Relaxed structures: P63/mmc Hf(0001) on C2/c SrGa4O7(100)

6 cells of Hf(0001) on 1 of SrGa4O7(100), with [1-100] along [001]; the film is strained by +3.5% and −3.5% in the plane and −0.5% along its normal. The learned potential PET-MAD placed the film on the substrate, for up to three pairs of terminations. DFT then relaxed up to 6 Å on each side of the interface, with the rest of the substrate held and the rest of the film rigid, and the same atoms of each slab alone.

The strained slab of P63/mmc Hf(0001) alone (Hf30), relaxed in r2SCAN+rVV10:
30
Lattice="5.7054 0 0 0 9.2136 0 0 0 23.04" pbc="T T F"
Hf 2.84 0.779 6.616
Hf 5.695 2.315 6.616
Hf 2.84 3.85 6.617
Hf 5.697 5.386 6.617
Hf 2.841 6.921 6.617
Hf 5.693 8.458 6.614
Hf 4.65 0.779 8.974
Hf 1.798 2.314 8.975
Hf 4.651 3.85 8.974
Hf 1.799 5.386 8.976
Hf 4.651 6.922 8.974
Hf 1.796 8.457 8.973
Hf 2.88 0.781 11.521
Hf 0.027 2.316 11.521
Hf 2.88 3.852 11.521
Hf 0.027 5.388 11.521
Hf 2.88 6.923 11.521
Hf 0.027 8.459 11.521
Hf 4.651 0.779 14.073
Hf 1.798 2.314 14.073
Hf 4.651 3.85 14.073
Hf 1.798 5.386 14.073
Hf 4.651 6.921 14.073
Hf 1.798 8.457 14.073
Hf 2.822 0.776 16.483
Hf 5.675 2.312 16.483
Hf 2.822 3.847 16.483
Hf 5.675 5.383 16.483
Hf 2.822 6.918 16.483
Hf 5.675 8.454 16.483

The interface (Ga24Hf30O42Sr6), relaxed in r2SCAN+rVV10:
102
Lattice="5.7054 0 0 0 9.2136 0 0 0 43.2" pbc="T T F"
O 0.101 2.449 6.799
O 3.186 3.858 7.029
O 2.958 6.832 7.016
O 0.336 5.387 7.125
Ga 5.174 0.917 7.204
Ga 4.935 4.009 7.332
Ga 2.103 5.235 7.365
O 3.442 0.593 7.707
Ga 2.339 8.292 7.674
O 0.485 8.691 7.678
O 4.875 3.921 9.332
O 2.029 5.194 9.343
Ga 0.274 8.289 9.522
Ga 3.274 0.928 9.563
O 2.144 8.602 9.728
Ga 0.358 5.1 10.127
O 4.919 0.42 10.198
Ga 3.219 4.06 10.16
O 2.547 2.344 10.335
O 5.399 6.805 10.309
Sr 0.634 1.728 11.751
O 0.634 4.276 11.751
O 3.487 4.937 11.751
Sr 3.487 7.485 11.751
O 2.158 0.436 13.258
O 4.531 2.369 13.314
Ga 3.885 4.05 13.298
Ga 1.033 5.164 13.298
O 1.678 6.844 13.314
O 5.011 8.777 13.258
Ga 3.818 0.814 13.931
Ga 0.966 8.399 13.931
O 2.22 4.017 14.193
O 5.073 5.197 14.193
O 3.724 0.59 15.788
O 0.871 8.624 15.788
Ga 2.125 3.793 16.049
Ga 4.978 5.421 16.049
Ga 2.058 0.557 16.683
O 1.413 2.237 16.666
O 3.785 4.17 16.723
O 0.933 5.043 16.723
O 4.265 6.976 16.666
Ga 4.911 8.657 16.683
O 5.309 0.331 18.229
Sr 5.309 2.879 18.229
Sr 2.457 6.335 18.229
O 2.457 8.883 18.229
Ga 2.925 0.58 19.743
O 4.124 4.986 19.711
Ga 0.066 8.604 19.708
O 1.27 4.226 19.774
O 0.824 7.007 20.073
O 3.633 2.207 20.167
O 1.15 0.764 20.364
Ga 0.016 5.369 20.544
O 4.028 8.41 20.451
Ga 2.884 3.89 20.578
Ga 1.144 1.084 22.171
Ga 4.017 8.337 22.301
O 2.994 4.201 22.434
O 5.63 5.455 22.367
O 2.688 0.309 22.657
O 0.73 2.717 22.738
O 5.53 9.188 22.804
Sr 4.182 2.124 23.191
Sr 1.244 7.258 23.174
O 3.6 6.997 23.459
Ga 4.239 5.184 23.616
Ga 1.61 3.827 23.972
O 5.615 7.171 25.186
O 2.316 8.703 25.292
Hf 3.616 7.218 25.768
Hf 3.28 4.122 26.234
Hf 0.466 5.479 26.256
Hf 3.29 1.02 26.407
Hf 0.487 2.507 26.409
Hf 0.592 8.687 26.421
Hf 4.427 5.641 28.691
Hf 1.631 7.075 28.709
Hf 1.527 1.002 28.838
Hf 4.386 2.585 28.755
Hf 1.553 4.028 28.793
Hf 4.338 8.661 28.761
Hf 3.339 0.982 31.271
Hf 0.487 2.518 31.271
Hf 3.339 4.053 31.271
Hf 0.487 5.589 31.271
Hf 3.339 7.125 31.271
Hf 0.487 8.66 31.271
Hf 1.568 0.98 33.823
Hf 4.421 2.516 33.823
Hf 1.568 4.051 33.823
Hf 4.421 5.587 33.823
Hf 1.568 7.122 33.823
Hf 4.421 8.658 33.823
Hf 3.397 0.977 36.233
Hf 0.544 2.513 36.233
Hf 3.397 4.048 36.233
Hf 0.544 5.584 36.233
Hf 3.397 7.12 36.233
Hf 0.544 8.655 36.233
